Relaxed structures from a DFT study of the reaction 2 P (top layer) → P2(g) + a dimer vacancy (desorption of a group V dimer) at the two atoms of one dimer (bare P and bare P) on clean Si(001)-2×1

They can include metastable forms and reference structures, such as a clean host or a free molecule. Learned potentials proposed many of the starting structures, and made any amorphous part.

A slab (H32P2Si110), relaxed in r2SCAN+rVV10 with the first 64 atoms held:
144
Lattice="15.3748 0 0 0 15.3748 0 0 0 22.5" pbc="T T F"
H 1.922 0.789 6
H 5.766 0.789 6
H 9.609 0.789 6
H 13.453 0.789 6
H 1.922 3.055 6
H 5.766 3.055 6
H 9.609 3.055 6
H 13.453 3.055 6
H 1.922 4.633 6
H 5.766 4.633 6
H 9.609 4.633 6
H 13.453 4.633 6
H 1.922 6.899 6
H 5.766 6.899 6
H 9.609 6.899 6
H 13.453 6.899 6
H 1.922 8.476 6
H 5.766 8.476 6
H 9.609 8.476 6
H 13.453 8.476 6
H 1.922 10.742 6
H 5.766 10.742 6
H 9.609 10.742 6
H 13.453 10.742 6
H 1.922 12.32 6
H 5.766 12.32 6
H 9.609 12.32 6
H 13.453 12.32 6
H 1.922 14.586 6
H 5.766 14.586 6
H 9.609 14.586 6
H 13.453 14.586 6
Si 1.922 1.922 6.968
Si 5.766 1.922 6.968
Si 9.609 1.922 6.968
Si 13.453 1.922 6.968
Si 1.922 5.766 6.968
Si 5.766 5.766 6.968
Si 9.609 5.766 6.968
Si 13.453 5.766 6.968
Si 1.922 9.609 6.968
Si 5.766 9.609 6.968
Si 9.609 9.609 6.968
Si 13.453 9.609 6.968
Si 1.922 13.453 6.968
Si 5.766 13.453 6.968
Si 9.609 13.453 6.968
Si 13.453 13.453 6.968
Si 0 1.922 8.327
Si 3.844 1.922 8.327
Si 7.687 1.922 8.327
Si 11.531 1.922 8.327
Si 0 5.766 8.327
Si 3.844 5.766 8.327
Si 7.687 5.766 8.327
Si 11.531 5.766 8.327
Si 0 9.609 8.327
Si 3.844 9.609 8.327
Si 7.687 9.609 8.327
Si 11.531 9.609 8.327
Si 0 13.453 8.327
Si 3.844 13.453 8.327
Si 7.687 13.453 8.327
Si 11.531 13.453 8.327
Si 3.907 0 9.683
Si 7.672 0 9.686
Si 11.589 0 9.686
Si 15.354 0 9.689
Si 3.868 3.847 9.693
Si 7.628 3.844 9.686
Si 11.55 3.842 9.684
Si 15.309 3.846 9.688
Si 3.902 7.687 9.678
Si 7.654 7.687 9.666
Si 11.604 7.687 9.664
Si 15.366 7.687 9.682
Si 3.868 11.527 9.693
Si 7.628 11.531 9.686
Si 11.55 11.533 9.684
Si 15.309 11.529 9.688
Si 1.952 0 10.94
Si 9.635 0 10.95
Si 1.892 3.845 10.942
Si 9.586 3.829 10.943
Si 1.955 7.687 10.945
Si 9.635 7.688 10.881
Si 1.892 11.529 10.942
Si 9.586 11.546 10.943
Si 5.795 0 11.143
Si 13.474 0 11.15
Si 5.783 7.688 11.132
Si 13.484 7.688 11.127
Si 13.416 3.848 11.153
Si 5.75 3.856 11.16
Si 5.75 11.519 11.16
Si 13.416 11.527 11.153
Si 9.586 5.781 12.199
Si 9.586 9.594 12.2
Si 1.92 1.922 12.268
Si 9.609 1.917 12.282
Si 1.922 5.765 12.273
Si 1.922 9.61 12.274
Si 1.92 13.452 12.267
Si 9.61 13.457 12.281
Si 5.765 1.923 12.554
Si 13.444 1.924 12.563
Si 5.785 5.793 12.568
Si 13.447 5.788 12.554
Si 5.785 9.582 12.568
Si 13.447 9.587 12.554
Si 5.765 13.452 12.554
Si 13.444 13.451 12.563
Si 11.361 5.891 13.732
Si 11.361 9.484 13.732
Si 3.735 1.815 13.803
Si 11.415 1.829 13.823
Si 0.105 2.03 13.805
Si 7.789 2.036 13.811
Si 0.103 5.661 13.81
Si 7.867 5.806 13.761
Si 3.743 5.88 13.81
Si 3.743 9.496 13.809
Si 7.867 9.57 13.761
Si 0.103 9.713 13.81
Si 0.106 13.344 13.804
Si 7.79 13.338 13.81
Si 11.414 13.547 13.822
Si 3.735 13.562 13.803
Si 0.99 -0.001 14.539
Si 2.86 3.849 14.539
Si 10.512 3.866 14.549
Si 0.991 7.687 14.546
Si 2.86 11.528 14.538
Si 10.511 11.509 14.548
Si 8.674 0 14.565
P 8.414 7.687 15.005
P 10.715 7.688 15.051
Si 8.297 3.924 15.168
Si 8.297 11.451 15.169
Si 3.214 0.001 15.263
Si 10.897 0 15.268
Si 0.633 3.843 15.263
Si 3.212 7.688 15.272
Si 0.633 11.531 15.262

A slab (H32P2Si110), relaxed in r2SCAN+rVV10 with the first 64 atoms held:
144
Lattice="15.3748 0 0 0 15.3748 0 0 0 25" pbc="T T F"
H 1.922 0.789 6
H 5.766 0.789 6
H 9.609 0.789 6
H 13.453 0.789 6
H 1.922 3.055 6
H 5.766 3.055 6
H 9.609 3.055 6
H 13.453 3.055 6
H 1.922 4.633 6
H 5.766 4.633 6
H 9.609 4.633 6
H 13.453 4.633 6
H 1.922 6.899 6
H 5.766 6.899 6
H 9.609 6.899 6
H 13.453 6.899 6
H 1.922 8.476 6
H 5.766 8.476 6
H 9.609 8.476 6
H 13.453 8.476 6
H 1.922 10.742 6
H 5.766 10.742 6
H 9.609 10.742 6
H 13.453 10.742 6
H 1.922 12.32 6
H 5.766 12.32 6
H 9.609 12.32 6
H 13.453 12.32 6
H 1.922 14.586 6
H 5.766 14.586 6
H 9.609 14.586 6
H 13.453 14.586 6
Si 1.922 1.922 6.968
Si 5.766 1.922 6.968
Si 9.609 1.922 6.968
Si 13.453 1.922 6.968
Si 1.922 5.766 6.968
Si 5.766 5.766 6.968
Si 9.609 5.766 6.968
Si 13.453 5.766 6.968
Si 1.922 9.609 6.968
Si 5.766 9.609 6.968
Si 9.609 9.609 6.968
Si 13.453 9.609 6.968
Si 1.922 13.453 6.968
Si 5.766 13.453 6.968
Si 9.609 13.453 6.968
Si 13.453 13.453 6.968
Si 0 1.922 8.327
Si 3.844 1.922 8.327
Si 7.687 1.922 8.327
Si 11.531 1.922 8.327
Si 0 5.766 8.327
Si 3.844 5.766 8.327
Si 7.687 5.766 8.327
Si 11.531 5.766 8.327
Si 0 9.609 8.327
Si 3.844 9.609 8.327
Si 7.687 9.609 8.327
Si 11.531 9.609 8.327
Si 0 13.453 8.327
Si 3.844 13.453 8.327
Si 7.687 13.453 8.327
Si 11.531 13.453 8.327
Si 3.907 0 9.683
Si 7.672 0 9.685
Si 11.59 0 9.685
Si 15.354 0 9.689
Si 3.868 3.847 9.693
Si 7.628 3.844 9.686
Si 11.549 3.842 9.685
Si 15.308 3.846 9.688
Si 3.902 7.687 9.678
Si 7.654 7.687 9.666
Si 11.604 7.687 9.664
Si 15.366 7.687 9.682
Si 3.868 11.527 9.693
Si 7.627 11.531 9.686
Si 11.549 11.533 9.685
Si 15.308 11.529 9.688
Si 1.952 0 10.94
Si 9.636 0 10.947
Si 1.892 3.845 10.942
Si 9.585 3.828 10.944
Si 1.955 7.688 10.945
Si 9.636 7.688 10.88
Si 1.892 11.529 10.942
Si 9.585 11.547 10.944
Si 5.795 0.001 11.142
Si 13.474 0 11.15
Si 5.784 7.687 11.132
Si 13.484 7.688 11.128
Si 13.416 3.848 11.153
Si 5.751 3.856 11.161
Si 5.75 11.519 11.161
Si 13.416 11.527 11.154
Si 9.585 5.782 12.199
Si 9.585 9.594 12.2
Si 1.919 1.922 12.268
Si 9.61 1.916 12.282
Si 1.922 5.765 12.273
Si 1.922 9.609 12.274
Si 1.92 13.452 12.267
Si 9.61 13.459 12.281
Si 5.765 1.923 12.555
Si 13.443 1.924 12.562
Si 5.785 5.793 12.57
Si 13.447 5.789 12.555
Si 5.785 9.581 12.568
Si 13.446 9.587 12.555
Si 5.765 13.453 12.554
Si 13.443 13.451 12.564
Si 11.36 5.892 13.731
Si 11.359 9.483 13.732
Si 3.734 1.815 13.804
Si 11.414 1.825 13.824
Si 0.104 2.031 13.804
Si 7.79 2.036 13.811
Si 0.103 5.66 13.81
Si 7.868 5.804 13.763
Si 3.742 5.88 13.81
Si 3.743 9.495 13.81
Si 7.867 9.57 13.763
Si 0.104 9.714 13.811
Si 0.106 13.342 13.805
Si 7.79 13.338 13.809
Si 3.734 13.562 13.803
Si 11.413 13.55 13.823
Si 0.987 -0.001 14.537
Si 2.854 3.849 14.535
Si 10.513 3.865 14.546
Si 0.991 7.687 14.546
Si 2.858 11.528 14.536
Si 10.509 11.511 14.545
Si 8.68 0 14.561
P 8.412 7.687 15.007
P 10.71 7.688 15.05
Si 8.301 3.922 15.171
Si 8.297 11.453 15.172
Si 3.21 0.001 15.264
Si 10.902 0 15.278
Si 0.629 3.843 15.268
Si 3.212 7.688 15.273
Si 0.634 11.531 15.268

A slab (H32Si110), relaxed in r2SCAN+rVV10 with the first 64 atoms held:
142
Lattice="15.3748 0 0 0 15.3748 0 0 0 25" pbc="T T F"
H 1.922 0.789 6
H 5.766 0.789 6
H 9.609 0.789 6
H 13.453 0.789 6
H 1.922 3.055 6
H 5.766 3.055 6
H 9.609 3.055 6
H 13.453 3.055 6
H 1.922 4.633 6
H 5.766 4.633 6
H 9.609 4.633 6
H 13.453 4.633 6
H 1.922 6.899 6
H 5.766 6.899 6
H 9.609 6.899 6
H 13.453 6.899 6
H 1.922 8.476 6
H 5.766 8.476 6
H 9.609 8.476 6
H 13.453 8.476 6
H 1.922 10.742 6
H 5.766 10.742 6
H 9.609 10.742 6
H 13.453 10.742 6
H 1.922 12.32 6
H 5.766 12.32 6
H 9.609 12.32 6
H 13.453 12.32 6
H 1.922 14.586 6
H 5.766 14.586 6
H 9.609 14.586 6
H 13.453 14.586 6
Si 1.922 1.922 6.968
Si 5.766 1.922 6.968
Si 9.609 1.922 6.968
Si 13.453 1.922 6.968
Si 1.922 5.766 6.968
Si 5.766 5.766 6.968
Si 9.609 5.766 6.968
Si 13.453 5.766 6.968
Si 1.922 9.609 6.968
Si 5.766 9.609 6.968
Si 9.609 9.609 6.968
Si 13.453 9.609 6.968
Si 1.922 13.453 6.968
Si 5.766 13.453 6.968
Si 9.609 13.453 6.968
Si 13.453 13.453 6.968
Si 0 1.922 8.327
Si 3.844 1.922 8.327
Si 7.687 1.922 8.327
Si 11.531 1.922 8.327
Si 0 5.766 8.327
Si 3.844 5.766 8.327
Si 7.687 5.766 8.327
Si 11.531 5.766 8.327
Si 0 9.609 8.327
Si 3.844 9.609 8.327
Si 7.687 9.609 8.327
Si 11.531 9.609 8.327
Si 0 13.453 8.327
Si 3.844 13.453 8.327
Si 7.687 13.453 8.327
Si 11.531 13.453 8.327
Si 3.91 0 9.681
Si 7.691 0 9.704
Si 11.589 0 9.693
Si 15.357 0 9.684
Si 3.844 3.84 9.672
Si 7.649 3.849 9.694
Si 11.54 3.846 9.696
Si 15.307 3.839 9.673
Si 3.898 7.687 9.674
Si 7.667 7.687 9.675
Si 11.6 7.687 9.68
Si 15.355 7.688 9.678
Si 3.843 11.535 9.671
Si 7.648 11.525 9.693
Si 11.539 11.528 9.697
Si 15.306 11.535 9.673
Si 1.953 0.001 10.935
Si 1.883 3.841 10.936
Si 1.949 7.688 10.932
Si 9.63 7.686 10.919
Si 1.881 11.534 10.937
Si 9.653 -0.001 10.998
Si 9.586 3.886 11.002
Si 9.584 11.486 11.003
Si 5.798 0 11.141
Si 13.483 0 11.143
Si 5.729 3.82 11.105
Si 13.43 3.843 11.132
Si 5.787 7.687 11.114
Si 13.491 7.687 11.137
Si 13.429 11.532 11.132
Si 5.728 11.554 11.104
Si 1.92 1.92 12.265
Si 9.624 1.948 12.324
Si 1.919 5.767 12.257
Si 9.702 5.863 12.339
Si 9.702 9.509 12.339
Si 1.92 9.608 12.26
Si 9.623 13.424 12.323
Si 1.92 13.456 12.263
Si 5.758 1.925 12.55
Si 13.452 1.923 12.547
Si 5.715 5.754 12.499
Si 13.433 5.755 12.529
Si 5.714 9.622 12.498
Si 13.435 9.62 12.529
Si 5.757 13.45 12.548
Si 13.451 13.453 12.547
Si 7.792 5.312 13.497
Si 7.791 10.067 13.494
Si 3.733 1.81 13.802
Si 0.104 2.027 13.8
Si 7.773 2.017 13.817
Si 0.092 5.661 13.774
Si 3.724 5.865 13.801
Si 3.725 9.509 13.804
Si 0.091 9.719 13.779
Si 0.105 13.351 13.798
Si 7.773 13.359 13.814
Si 3.732 13.564 13.799
Si 11.458 1.861 13.859
Si 11.492 6.041 13.881
Si 11.491 9.339 13.879
Si 11.457 13.518 13.858
Si 10.672 3.965 14.414
Si 10.667 11.415 14.414
Si 0.991 0.002 14.538
Si 2.847 3.836 14.535
Si 0.977 7.69 14.513
Si 2.848 11.538 14.536
Si 8.64 0.001 14.619
Si 8.416 3.875 15.141
Si 8.411 11.502 15.141
Si 10.872 0.002 15.222
Si 0.623 3.853 15.242
Si 0.624 11.527 15.242
Si 3.218 -0.001 15.265
Si 3.208 7.686 15.256

A slab (H32Si110), relaxed in r2SCAN+rVV10 with the first 64 atoms held:
142
Lattice="15.3748 0 0 0 15.3748 0 0 0 25" pbc="T T F"
H 1.922 0.789 6
H 5.766 0.789 6
H 9.609 0.789 6
H 13.453 0.789 6
H 1.922 3.055 6
H 5.766 3.055 6
H 9.609 3.055 6
H 13.453 3.055 6
H 1.922 4.633 6
H 5.766 4.633 6
H 9.609 4.633 6
H 13.453 4.633 6
H 1.922 6.899 6
H 5.766 6.899 6
H 9.609 6.899 6
H 13.453 6.899 6
H 1.922 8.476 6
H 5.766 8.476 6
H 9.609 8.476 6
H 13.453 8.476 6
H 1.922 10.742 6
H 5.766 10.742 6
H 9.609 10.742 6
H 13.453 10.742 6
H 1.922 12.32 6
H 5.766 12.32 6
H 9.609 12.32 6
H 13.453 12.32 6
H 1.922 14.586 6
H 5.766 14.586 6
H 9.609 14.586 6
H 13.453 14.586 6
Si 1.922 1.922 6.968
Si 5.766 1.922 6.968
Si 9.609 1.922 6.968
Si 13.453 1.922 6.968
Si 1.922 5.766 6.968
Si 5.766 5.766 6.968
Si 9.609 5.766 6.968
Si 13.453 5.766 6.968
Si 1.922 9.609 6.968
Si 5.766 9.609 6.968
Si 9.609 9.609 6.968
Si 13.453 9.609 6.968
Si 1.922 13.453 6.968
Si 5.766 13.453 6.968
Si 9.609 13.453 6.968
Si 13.453 13.453 6.968
Si 0 1.922 8.327
Si 3.844 1.922 8.327
Si 7.687 1.922 8.327
Si 11.531 1.922 8.327
Si 0 5.766 8.327
Si 3.844 5.766 8.327
Si 7.687 5.766 8.327
Si 11.531 5.766 8.327
Si 0 9.609 8.327
Si 3.844 9.609 8.327
Si 7.687 9.609 8.327
Si 11.531 9.609 8.327
Si 0 13.453 8.327
Si 3.844 13.453 8.327
Si 7.687 13.453 8.327
Si 11.531 13.453 8.327
Si 3.872 7.687 9.642
Si 7.643 7.688 9.641
Si 11.634 7.687 9.632
Si 3.916 0 9.696
Si 7.686 0 9.706
Si 11.554 0 9.712
Si 15.337 0 9.701
Si 3.873 3.849 9.693
Si 15.309 3.848 9.684
Si 7.653 3.855 9.701
Si 11.528 3.856 9.7
Si 0.018 7.687 9.653
Si 3.873 11.526 9.693
Si 7.654 11.52 9.701
Si 11.528 11.518 9.7
Si 15.31 11.526 9.684
Si 9.65 7.688 10.79
Si 1.948 0 10.939
Si 1.894 3.843 10.937
Si 1.956 7.688 10.94
Si 1.894 11.531 10.937
Si 9.618 0.001 11.038
Si 9.587 3.917 11.017
Si 9.587 11.458 11.017
Si 13.414 3.863 11.141
Si 5.734 7.688 11.054
Si 13.532 7.688 11.066
Si 13.414 11.511 11.141
Si 5.813 0 11.172
Si 13.443 0 11.173
Si 5.763 3.866 11.153
Si 5.763 11.51 11.152
Si 1.922 1.922 12.264
Si 9.601 1.982 12.335
Si 1.921 5.764 12.263
Si 9.605 5.921 12.261
Si 9.604 9.454 12.261
Si 1.92 9.611 12.263
Si 9.6 13.395 12.334
Si 1.922 13.453 12.264
Si 5.758 5.837 12.512
Si 13.463 5.824 12.51
Si 5.758 9.54 12.512
Si 13.461 9.551 12.51
Si 5.773 1.952 12.571
Si 13.445 1.954 12.568
Si 5.775 13.422 12.572
Si 13.445 13.421 12.568
Si 7.763 6.321 13.71
Si 11.461 6.325 13.705
Si 11.46 9.046 13.707
Si 7.762 9.064 13.712
Si 3.735 1.822 13.801
Si 0.109 2.038 13.803
Si 11.426 2.044 13.849
Si 0.099 5.669 13.788
Si 3.743 5.891 13.791
Si 3.743 9.487 13.791
Si 0.097 9.704 13.788
Si 0.109 13.335 13.803
Si 11.424 13.329 13.846
Si 3.736 13.554 13.801
Si 7.785 2.132 13.858
Si 7.786 13.233 13.858
Si 0.982 0 14.531
Si 2.861 3.86 14.526
Si 10.642 4.24 14.54
Si 0.996 7.687 14.528
Si 10.629 11.131 14.531
Si 2.861 11.517 14.527
Si 8.519 15.371 14.652
Si 10.741 15.373 14.849
Si 8.412 4.263 14.851
Si 8.401 11.112 14.885
Si 3.207 0.001 15.252
Si 0.635 3.859 15.251
Si 3.213 7.689 15.262
Si 0.634 11.514 15.25

A slab (H32Si110), relaxed in r2SCAN+rVV10 with the first 64 atoms held:
142
Lattice="15.3748 0 0 0 15.3748 0 0 0 25" pbc="T T F"
H 1.922 0.789 6
H 5.766 0.789 6
H 9.609 0.789 6
H 13.453 0.789 6
H 1.922 3.055 6
H 5.766 3.055 6
H 9.609 3.055 6
H 13.453 3.055 6
H 1.922 4.633 6
H 5.766 4.633 6
H 9.609 4.633 6
H 13.453 4.633 6
H 1.922 6.899 6
H 5.766 6.899 6
H 9.609 6.899 6
H 13.453 6.899 6
H 1.922 8.476 6
H 5.766 8.476 6
H 9.609 8.476 6
H 13.453 8.476 6
H 1.922 10.742 6
H 5.766 10.742 6
H 9.609 10.742 6
H 13.453 10.742 6
H 1.922 12.32 6
H 5.766 12.32 6
H 9.609 12.32 6
H 13.453 12.32 6
H 1.922 14.586 6
H 5.766 14.586 6
H 9.609 14.586 6
H 13.453 14.586 6
Si 1.922 1.922 6.968
Si 5.766 1.922 6.968
Si 9.609 1.922 6.968
Si 13.453 1.922 6.968
Si 1.922 5.766 6.968
Si 5.766 5.766 6.968
Si 9.609 5.766 6.968
Si 13.453 5.766 6.968
Si 1.922 9.609 6.968
Si 5.766 9.609 6.968
Si 9.609 9.609 6.968
Si 13.453 9.609 6.968
Si 1.922 13.453 6.968
Si 5.766 13.453 6.968
Si 9.609 13.453 6.968
Si 13.453 13.453 6.968
Si 0 1.922 8.327
Si 3.844 1.922 8.327
Si 7.687 1.922 8.327
Si 11.531 1.922 8.327
Si 0 5.766 8.327
Si 3.844 5.766 8.327
Si 7.687 5.766 8.327
Si 11.531 5.766 8.327
Si 0 9.609 8.327
Si 3.844 9.609 8.327
Si 7.687 9.609 8.327
Si 11.531 9.609 8.327
Si 0 13.453 8.327
Si 3.844 13.453 8.327
Si 7.687 13.453 8.327
Si 11.531 13.453 8.327
Si 3.866 7.687 9.641
Si 7.635 7.688 9.638
Si 11.623 7.688 9.638
Si 3.913 -0.001 9.692
Si 7.686 0 9.707
Si 11.553 0 9.714
Si 15.336 0 9.701
Si 3.875 3.849 9.694
Si 15.312 3.848 9.683
Si 7.659 3.854 9.703
Si 11.533 3.855 9.698
Si 0.014 7.688 9.653
Si 3.875 11.526 9.693
Si 7.659 11.52 9.703
Si 11.531 11.519 9.7
Si 15.312 11.526 9.683
Si 9.633 7.693 10.796
Si 1.947 -0.001 10.938
Si 1.896 3.842 10.936
Si 1.952 7.688 10.94
Si 1.896 11.531 10.936
Si 9.616 -0.001 11.043
Si 9.595 3.918 11.017
Si 9.594 11.465 11.022
Si 13.419 3.862 11.138
Si 5.729 7.688 11.05
Si 13.528 7.688 11.067
Si 13.418 11.511 11.138
Si 13.443 -0.001 11.174
Si 5.767 3.863 11.153
Si 5.766 11.512 11.152
Si 5.808 15.372 11.165
Si 1.923 1.921 12.264
Si 9.606 1.985 12.335
Si 1.921 5.763 12.262
Si 9.607 5.921 12.261
Si 9.607 9.461 12.267
Si 1.92 9.611 12.263
Si 9.605 13.396 12.344
Si 1.922 13.452 12.264
Si 5.754 5.837 12.508
Si 13.466 5.822 12.507
Si 5.754 9.541 12.508
Si 13.463 9.554 12.508
Si 5.77 1.944 12.566
Si 13.449 1.954 12.565
Si 5.772 13.427 12.571
Si 13.448 13.417 12.567
Si 7.76 6.324 13.703
Si 11.463 6.308 13.7
Si 7.759 9.067 13.704
Si 11.463 9.055 13.705
Si 3.735 1.818 13.801
Si 0.111 2.038 13.802
Si 7.785 2.086 13.844
Si 11.431 2.055 13.844
Si 0.1 5.668 13.787
Si 3.742 5.89 13.79
Si 3.742 9.487 13.79
Si 0.098 9.706 13.788
Si 0.111 13.333 13.804
Si 3.734 13.556 13.801
Si 7.784 13.266 13.856
Si 11.434 13.307 13.851
Si 2.861 3.857 14.524
Si 0.994 7.687 14.526
Si 2.858 11.518 14.525
Si 0.983 15.373 14.531
Si 10.692 4.227 14.6
Si 10.668 11.134 14.591
Si 8.442 4.243 14.755
Si 8.414 11.126 14.837
Si 8.483 15.365 14.768
Si 10.749 15.368 14.843
Si 3.208 0 15.257
Si 0.635 3.858 15.253
Si 3.211 7.689 15.26
Si 0.633 11.514 15.257

A slab (H32Si110), relaxed in r2SCAN+rVV10 with the first 64 atoms held:
142
Lattice="15.3748 0 0 0 15.3748 0 0 0 25" pbc="T T F"
H 1.922 0.789 6
H 5.766 0.789 6
H 9.609 0.789 6
H 13.453 0.789 6
H 1.922 3.055 6
H 5.766 3.055 6
H 9.609 3.055 6
H 13.453 3.055 6
H 1.922 4.633 6
H 5.766 4.633 6
H 9.609 4.633 6
H 13.453 4.633 6
H 1.922 6.899 6
H 5.766 6.899 6
H 9.609 6.899 6
H 13.453 6.899 6
H 1.922 8.476 6
H 5.766 8.476 6
H 9.609 8.476 6
H 13.453 8.476 6
H 1.922 10.742 6
H 5.766 10.742 6
H 9.609 10.742 6
H 13.453 10.742 6
H 1.922 12.32 6
H 5.766 12.32 6
H 9.609 12.32 6
H 13.453 12.32 6
H 1.922 14.586 6
H 5.766 14.586 6
H 9.609 14.586 6
H 13.453 14.586 6
Si 1.922 1.922 6.968
Si 5.766 1.922 6.968
Si 9.609 1.922 6.968
Si 13.453 1.922 6.968
Si 1.922 5.766 6.968
Si 5.766 5.766 6.968
Si 9.609 5.766 6.968
Si 13.453 5.766 6.968
Si 1.922 9.609 6.968
Si 5.766 9.609 6.968
Si 9.609 9.609 6.968
Si 13.453 9.609 6.968
Si 1.922 13.453 6.968
Si 5.766 13.453 6.968
Si 9.609 13.453 6.968
Si 13.453 13.453 6.968
Si 0 1.922 8.327
Si 3.844 1.922 8.327
Si 7.687 1.922 8.327
Si 11.531 1.922 8.327
Si 0 5.766 8.327
Si 3.844 5.766 8.327
Si 7.687 5.766 8.327
Si 11.531 5.766 8.327
Si 0 9.609 8.327
Si 3.844 9.609 8.327
Si 7.687 9.609 8.327
Si 11.531 9.609 8.327
Si 0 13.453 8.327
Si 3.844 13.453 8.327
Si 7.687 13.453 8.327
Si 11.531 13.453 8.327
Si 7.586 7.687 9.633
Si 11.576 7.688 9.641
Si 15.347 7.687 9.642
Si 3.881 0 9.701
Si 7.663 0 9.712
Si 11.532 0 9.706
Si 15.302 0 9.696
Si 3.909 3.848 9.684
Si 15.346 3.849 9.693
Si 7.69 3.856 9.7
Si 11.564 3.855 9.701
Si 3.826 7.687 9.653
Si 3.91 11.526 9.684
Si 7.691 11.518 9.7
Si 11.565 11.519 9.701
Si 15.346 11.526 9.693
Si 9.571 7.688 10.791
Si 1.896 0 10.938
Si 1.95 3.843 10.937
Si 1.888 7.687 10.94
Si 1.95 11.531 10.937
Si 9.6 0 11.038
Si 9.631 3.918 11.017
Si 9.632 11.458 11.017
Si 5.805 3.863 11.141
Si 5.688 7.687 11.066
Si 13.484 7.687 11.054
Si 5.805 11.512 11.141
Si 5.775 0 11.173
Si 13.405 0 11.171
Si 13.455 3.865 11.152
Si 13.456 11.51 11.152
Si 1.922 1.922 12.264
Si 9.615 1.982 12.334
Si 1.924 5.764 12.263
Si 9.613 5.921 12.261
Si 9.612 9.455 12.261
Si 1.923 9.611 12.263
Si 9.616 13.393 12.333
Si 1.922 13.452 12.264
Si 5.757 5.823 12.51
Si 13.461 5.835 12.512
Si 13.462 9.54 12.512
Si 5.757 9.551 12.51
Si 5.774 1.953 12.569
Si 13.444 1.952 12.571
Si 5.774 13.421 12.568
Si 13.444 13.422 12.572
Si 7.759 6.323 13.706
Si 11.457 6.313 13.711
Si 7.757 9.049 13.707
Si 11.455 9.065 13.71
Si 0.108 1.82 13.801
Si 3.735 2.04 13.803
Si 3.747 5.671 13.788
Si 0.101 5.889 13.791
Si 0.102 9.485 13.792
Si 3.746 9.706 13.787
Si 3.735 13.337 13.803
Si 7.794 13.335 13.848
Si 0.109 13.552 13.801
Si 7.794 2.039 13.851
Si 11.432 2.134 13.857
Si 11.432 13.239 13.857
Si 2.863 0.001 14.532
Si 0.984 3.858 14.525
Si 8.571 4.235 14.546
Si 2.848 7.688 14.528
Si 8.577 11.137 14.538
Si 0.984 11.515 14.527
Si 10.685 15.373 14.644
Si 8.464 -0.001 14.874
Si 10.8 4.26 14.851
Si 10.805 11.116 14.862
Si 0.636 -0.001 15.251
Si 3.211 3.861 15.251
Si 0.631 7.686 15.263
Si 3.211 11.516 15.25

A slab (H32Si110), relaxed in r2SCAN+rVV10 with the first 64 atoms held:
142
Lattice="15.3748 0 0 0 15.3748 0 0 0 25" pbc="T T F"
H 1.922 0.789 6
H 5.766 0.789 6
H 9.609 0.789 6
H 13.453 0.789 6
H 1.922 3.055 6
H 5.766 3.055 6
H 9.609 3.055 6
H 13.453 3.055 6
H 1.922 4.633 6
H 5.766 4.633 6
H 9.609 4.633 6
H 13.453 4.633 6
H 1.922 6.899 6
H 5.766 6.899 6
H 9.609 6.899 6
H 13.453 6.899 6
H 1.922 8.476 6
H 5.766 8.476 6
H 9.609 8.476 6
H 13.453 8.476 6
H 1.922 10.742 6
H 5.766 10.742 6
H 9.609 10.742 6
H 13.453 10.742 6
H 1.922 12.32 6
H 5.766 12.32 6
H 9.609 12.32 6
H 13.453 12.32 6
H 1.922 14.586 6
H 5.766 14.586 6
H 9.609 14.586 6
H 13.453 14.586 6
Si 1.922 1.922 6.968
Si 5.766 1.922 6.968
Si 9.609 1.922 6.968
Si 13.453 1.922 6.968
Si 1.922 5.766 6.968
Si 5.766 5.766 6.968
Si 9.609 5.766 6.968
Si 13.453 5.766 6.968
Si 1.922 9.609 6.968
Si 5.766 9.609 6.968
Si 9.609 9.609 6.968
Si 13.453 9.609 6.968
Si 1.922 13.453 6.968
Si 5.766 13.453 6.968
Si 9.609 13.453 6.968
Si 13.453 13.453 6.968
Si 0 1.922 8.327
Si 3.844 1.922 8.327
Si 7.687 1.922 8.327
Si 11.531 1.922 8.327
Si 0 5.766 8.327
Si 3.844 5.766 8.327
Si 7.687 5.766 8.327
Si 11.531 5.766 8.327
Si 0 9.609 8.327
Si 3.844 9.609 8.327
Si 7.687 9.609 8.327
Si 11.531 9.609 8.327
Si 0 13.453 8.327
Si 3.844 13.453 8.327
Si 7.687 13.453 8.327
Si 11.531 13.453 8.327
Si 7.596 7.687 9.638
Si 11.584 7.688 9.638
Si 15.353 7.688 9.641
Si 3.882 -0.001 9.702
Si 7.665 0 9.714
Si 11.532 0 9.707
Si 15.305 0 9.693
Si 3.906 3.848 9.683
Si 15.343 3.849 9.693
Si 7.686 3.856 9.697
Si 11.56 3.855 9.702
Si 3.83 7.687 9.653
Si 3.907 11.526 9.683
Si 7.688 11.519 9.699
Si 11.56 11.52 9.704
Si 15.344 11.526 9.693
Si 9.586 7.693 10.796
Si 1.896 0 10.939
Si 1.948 3.843 10.936
Si 1.892 7.688 10.941
Si 1.948 11.532 10.936
Si 9.623 3.919 11.016
Si 9.624 11.464 11.022
Si 9.601 15.373 11.043
Si 5.8 3.862 11.138
Si 5.691 7.688 11.066
Si 13.49 7.688 11.051
Si 5.801 11.512 11.138
Si 13.452 3.863 11.152
Si 13.453 11.512 11.153
Si 5.775 15.373 11.174
Si 13.41 15.372 11.166
Si 1.921 1.923 12.264
Si 9.611 1.986 12.333
Si 1.923 5.763 12.262
Si 9.612 5.921 12.262
Si 9.61 9.46 12.266
Si 1.923 9.612 12.263
Si 9.612 13.395 12.344
Si 1.921 13.451 12.265
Si 5.753 5.822 12.506
Si 13.464 5.836 12.508
Si 13.463 9.54 12.508
Si 5.754 9.554 12.508
Si 13.447 1.945 12.566
Si 5.77 1.954 12.565
Si 5.77 13.417 12.566
Si 13.445 13.426 12.571
Si 7.757 6.309 13.7
Si 11.461 6.323 13.704
Si 7.754 9.057 13.703
Si 11.457 9.065 13.704
Si 0.108 1.819 13.801
Si 3.733 2.04 13.802
Si 7.788 2.053 13.844
Si 11.432 2.089 13.842
Si 3.745 5.67 13.787
Si 0.101 5.888 13.789
Si 0.101 9.486 13.79
Si 3.744 9.708 13.788
Si 3.733 13.333 13.803
Si 0.109 13.551 13.801
Si 7.784 13.307 13.852
Si 11.433 13.266 13.858
Si 2.866 -0.001 14.532
Si 0.983 3.857 14.524
Si 2.85 7.688 14.526
Si 0.986 11.515 14.527
Si 8.524 4.227 14.602
Si 8.545 11.135 14.596
Si 10.776 4.246 14.756
Si 10.8 11.124 14.828
Si 8.474 15.368 14.84
Si 10.738 15.366 14.769
Si 0.642 15.373 15.247
Si 3.209 3.86 15.252
Si 0.634 7.687 15.257
Si 3.211 11.515 15.257
